Relaxed surfaces of Pr3IrTe2 (C2/m)

Miller indices refer to the conventional cell with roughly a = 7.7 Å, b = 13.2 Å, c = 8.0 Å, beta = 109.1°. A slab's termination, or an adsorbate's site, needn't be the most stable one. Unless it was free, the lattice is the bulk crystal's, which may come from another functional.

A (131) slab (6 Ir, 18 Pr and 12 Te atoms), relaxed in RPBE:
36
Lattice="10.1825 0 0 4.46 11.9888 0 0 0 22.414" pbc="T T F"
Te 9.295 6.937 7.673
Te 7.067 0.941 7.81
Te 13.319 8.961 7.827
Te 5.16 4.876 7.865
Pr 10.055 10.1 8.039
Pr 0.221 0.062 8.057
Pr 12.208 5.5 8.094
Pr 3.716 1.786 8.194
Ir 11.206 2.907 8.222
Ir 7.358 10.956 8.186
Pr 8.325 3.854 8.397
Pr 6.241 8.102 8.353
Pr 11.04 3.093 11.132
Te 10.59 9.964 11.092
Pr 7.452 10.762 11.062
Te 0 0 11.207
Ir 8.254 4.016 11.233
Pr 5.564 5.116 11.222
Te 2.23 5.994 11.207
Pr 9.079 6.873 11.192
Ir 6.389 7.972 11.181
Te 4.053 2.025 11.322
Pr 3.603 8.895 11.282
Pr 7.19 1.226 11.352
Pr 6.317 8.135 14.017
Pr 8.402 3.887 14.061
Ir 7.285 1.033 14.228
Ir 3.436 9.082 14.192
Pr 10.926 10.203 14.22
Pr 2.434 6.489 14.32
Pr 4.588 1.889 14.375
Pr 14.422 11.927 14.357
Te 9.483 7.113 14.549
Te 1.323 3.028 14.587
Te 7.575 11.048 14.604
Te 5.348 5.052 14.741

A (131) slab with N added as an adsorbate (6 Ir, 1 N, 18 Pr and 12 Te atoms), relaxed in RPBE with the first 22 atoms held:
37
Lattice="10.1825 0 0 4.46 11.9888 0 0 0 22.414" pbc="T T F"
Te 9.295 6.937 6.423
Te 7.067 0.941 6.56
Te 5.16 4.876 6.615
Te 13.319 8.961 6.577
Pr 0.221 0.062 6.807
Pr 12.208 5.5 6.844
Pr 10.055 10.1 6.789
Pr 3.716 1.786 6.944
Ir 7.358 10.956 6.936
Ir 11.206 2.907 6.972
Pr 8.325 3.854 7.147
Pr 6.241 8.102 7.103
Te 10.59 9.964 9.842
Pr 7.452 10.762 9.812
Pr 11.04 3.093 9.882
Pr 9.079 6.873 9.942
Ir 6.389 7.972 9.931
Te 0 0 9.957
Ir 8.254 4.016 9.983
Pr 5.564 5.116 9.972
Te 2.23 5.994 9.957
Te 4.053 2.025 10.072
Pr 7.17 1.239 10.141
Pr 3.604 8.871 10.074
Pr 8.289 3.755 12.808
Pr 6.162 8.116 12.775
Ir 13.556 9.13 12.923
Ir 7.278 0.915 12.962
Pr 10.694 10.052 13.045
Pr 4.643 1.891 13.145
Pr 2.455 6.472 13.08
Pr 10.196 0.045 13.179
Te 1.286 3.103 13.335
Te 9.45 7.011 13.289
Te 5.326 5.031 13.519
Te 7.582 11.015 13.459
N 12.687 11.005 13.63

A (131) slab with N added as an adsorbate (6 Ir, 1 N, 18 Pr and 12 Te atoms), relaxed in RPBE with the first 22 atoms held:
37
Lattice="10.1825 0 0 4.46 11.9888 0 0 0 22.414" pbc="T T F"
Te 9.295 6.937 6.423
Te 7.067 0.941 6.56
Te 5.16 4.876 6.615
Te 13.319 8.961 6.577
Pr 0.221 0.062 6.807
Pr 12.208 5.5 6.844
Pr 10.055 10.1 6.789
Pr 3.716 1.786 6.944
Ir 7.358 10.956 6.936
Ir 11.206 2.907 6.972
Pr 8.325 3.854 7.147
Pr 6.241 8.102 7.103
Te 10.59 9.964 9.842
Pr 7.452 10.762 9.812
Pr 11.04 3.093 9.882
Pr 9.079 6.873 9.942
Ir 6.389 7.972 9.931
Te 0 0 9.957
Ir 8.254 4.016 9.983
Pr 5.564 5.116 9.972
Te 2.23 5.994 9.957
Te 4.053 2.025 10.072
Pr 7.228 1.246 9.948
Pr 3.592 8.901 10.02
Ir 7.461 1.301 12.806
Pr 6.217 8.075 12.753
Pr 8.425 4.05 12.863
Ir 3.388 9.095 12.914
Pr 9.973 0.209 13.06
Pr 12.608 6.525 13.069
Pr 10.763 10.255 13.07
Pr 4.353 1.832 13.238
Te 7.355 10.984 13.298
Te 9.48 7.215 13.372
Te 1.285 3.171 13.454
Te 5.296 5.012 13.492
N 6.087 0.442 13.831

A (131) slab with N added as an adsorbate (6 Ir, 1 N, 18 Pr and 12 Te atoms), relaxed in RPBE with the first 22 atoms held:
37
Lattice="10.1825 0 0 4.46 11.9888 0 0 0 22.414" pbc="T T F"
Te 9.295 6.937 6.423
Te 7.067 0.941 6.56
Te 5.16 4.876 6.615
Te 13.319 8.961 6.577
Pr 0.221 0.062 6.807
Pr 12.208 5.5 6.844
Pr 10.055 10.1 6.789
Pr 3.716 1.786 6.944
Ir 7.358 10.956 6.936
Ir 11.206 2.907 6.972
Pr 8.325 3.854 7.147
Pr 6.241 8.102 7.103
Te 10.59 9.964 9.842
Pr 7.452 10.762 9.812
Pr 11.04 3.093 9.882
Pr 9.079 6.873 9.942
Ir 6.389 7.972 9.931
Te 0 0 9.957
Ir 8.254 4.016 9.983
Pr 5.564 5.116 9.972
Te 2.23 5.994 9.957
Te 4.053 2.025 10.072
Pr 3.598 8.902 10.089
Pr 7.197 1.227 10.29
N 6.825 1.777 12.661
Pr 8.262 3.694 12.82
Pr 6.216 8.09 12.761
Ir 13.556 9.174 12.93
Pr 10.736 9.812 12.997
Pr 4.6 1.945 13.134
Pr 2.531 6.449 13.066
Pr 4.706 11.957 13.126
Ir 7.756 0.091 13.193
Te 9.469 6.865 13.311
Te 1.258 3.047 13.35
Te 7.775 10.959 13.546
Te 5.346 5.04 13.662

A (10-1) slab (6 Ir, 18 Pr and 12 Te atoms), relaxed in RPBE:
36
Lattice="9.1466 0 0 0 13.2881 0 0 0 22.3826" pbc="T T F"
Te 6.96 6.644 7.672
Te 2.404 2.1 7.784
Te 2.404 11.188 7.784
Te 2.529 6.644 7.867
Pr 8.898 0 8.05
Pr 5.041 0 8.124
Pr 4.903 4.139 8.076
Pr 4.903 9.149 8.076
Ir 6.972 2.214 8.17
Ir 6.972 11.074 8.17
Pr 0.04 4.29 8.351
Pr 0.04 8.998 8.351
Pr 6.999 2.391 11.05
Pr 6.999 10.897 11.05
Te 0 0 11.191
Te 4.573 0 11.191
Ir 0 4.43 11.191
Te 4.573 4.552 11.191
Pr 1.92 6.644 11.166
Pr 7.226 6.644 11.217
Te 4.573 8.736 11.191
Ir 0 8.859 11.191
Pr 2.147 2.391 11.333
Pr 2.147 10.897 11.333
Pr 9.106 4.29 14.032
Pr 9.106 8.998 14.032
Ir 2.175 2.214 14.213
Ir 2.175 11.074 14.213
Pr 0.248 0 14.333
Pr 4.105 0 14.259
Pr 4.244 4.139 14.306
Pr 4.244 9.149 14.306
Te 6.618 6.644 14.516
Te 6.742 2.1 14.599
Te 6.742 11.188 14.599
Te 2.187 6.644 14.711

A (10-1) slab with N added as an adsorbate (6 Ir, 1 N, 18 Pr and 12 Te atoms), relaxed in RPBE with the first 22 atoms held:
37
Lattice="9.1466 0 0 0 13.2881 0 0 0 22.3826" pbc="T T F"
Te 6.96 6.644 6.422
Te 2.404 2.1 6.534
Te 2.404 11.188 6.534
Te 2.529 6.644 6.617
Pr 8.898 0 6.8
Pr 4.903 4.139 6.826
Pr 4.903 9.149 6.826
Pr 5.041 0 6.874
Ir 6.972 2.214 6.92
Ir 6.972 11.074 6.92
Pr 0.04 4.29 7.101
Pr 0.04 8.998 7.101
Pr 6.999 2.391 9.8
Pr 6.999 10.897 9.8
Te 0 0 9.941
Te 4.573 0 9.941
Ir 0 4.43 9.941
Te 4.573 4.552 9.941
Pr 1.92 6.644 9.916
Te 4.573 8.736 9.941
Ir 0 8.859 9.941
Pr 7.226 6.644 9.967
Pr 2.16 2.434 9.994
Pr 2.159 10.875 10.13
Pr 9.099 4.336 12.84
Pr 9.126 8.933 12.765
Ir 2.11 2.394 12.858
Ir 2.197 10.899 12.95
Pr 4.194 4.21 13.053
Pr 4.256 9.018 13.063
Pr 4.162 13.161 13.102
Te 6.629 6.683 13.244
Pr 0.135 13.152 13.168
Te 6.715 2.107 13.349
Te 6.717 11.025 13.488
Te 2.153 6.66 13.561
N 2.144 0.726 13.829

A (10-1) slab with N added as an adsorbate (6 Ir, 1 N, 18 Pr and 12 Te atoms), relaxed in RPBE with the first 22 atoms held:
37
Lattice="9.1466 0 0 0 13.2881 0 0 0 22.3826" pbc="T T F"
Te 6.96 6.644 6.422
Te 2.404 2.1 6.534
Te 2.404 11.188 6.534
Te 2.529 6.644 6.617
Pr 8.898 0 6.8
Pr 4.903 4.139 6.826
Pr 4.903 9.149 6.826
Pr 5.041 0 6.874
Ir 6.972 2.214 6.92
Ir 6.972 11.074 6.92
Pr 0.04 4.29 7.101
Pr 0.04 8.998 7.101
Pr 6.999 2.391 9.8
Pr 6.999 10.897 9.8
Te 0 0 9.941
Te 4.573 0 9.941
Ir 0 4.43 9.941
Te 4.573 4.552 9.941
Pr 1.92 6.644 9.916
Te 4.573 8.736 9.941
Ir 0 8.859 9.941
Pr 7.226 6.644 9.967
Pr 2.164 2.411 10.121
Pr 2.164 10.877 10.121
Pr 0.112 4.253 12.785
Pr 0.112 9.035 12.785
Ir 2.227 2.12 12.938
Ir 2.227 11.168 12.938
Pr 4.402 0 13.093
Pr 4.19 4.149 13.079
Pr 4.19 9.139 13.079
Pr 0.01 0 13.154
Te 6.683 6.644 13.187
Te 6.77 2.248 13.472
Te 2.204 6.644 13.538
Te 6.77 11.04 13.472
N 2.201 0 13.656

A (10-1) slab with N added as an adsorbate (6 Ir, 1 N, 18 Pr and 12 Te atoms), relaxed in RPBE with the first 22 atoms held:
37
Lattice="9.1466 0 0 0 13.2881 0 0 0 22.3826" pbc="T T F"
Te 6.96 6.644 6.422
Te 2.404 2.1 6.534
Te 2.404 11.188 6.534
Te 2.529 6.644 6.617
Pr 8.898 0 6.8
Pr 4.903 4.139 6.826
Pr 4.903 9.149 6.826
Pr 5.041 0 6.874
Ir 6.972 2.214 6.92
Ir 6.972 11.074 6.92
Pr 0.04 4.29 7.101
Pr 0.04 8.998 7.101
Pr 6.999 2.391 9.8
Pr 6.999 10.897 9.8
Te 0 0 9.941
Te 4.573 0 9.941
Ir 0 4.43 9.941
Te 4.573 4.552 9.941
Pr 1.92 6.644 9.916
Te 4.573 8.736 9.941
Ir 0 8.859 9.941
Pr 7.226 6.644 9.967
Pr 2.159 10.906 10.156
Pr 2.145 2.396 10.282
N 2.232 3.123 12.608
Pr 0.121 4.239 12.796
Pr 0.082 8.941 12.781
Ir 2.222 11.149 12.964
Pr 4.206 4.195 13.075
Pr 4.18 9.024 13.08
Pr 4.467 13.037 13.059
Pr 9.054 13.047 13.114
Ir 2.174 1.209 13.204
Te 6.67 6.627 13.196
Te 6.748 2.147 13.367
Te 2.184 6.612 13.709
Te 6.738 10.822 13.805
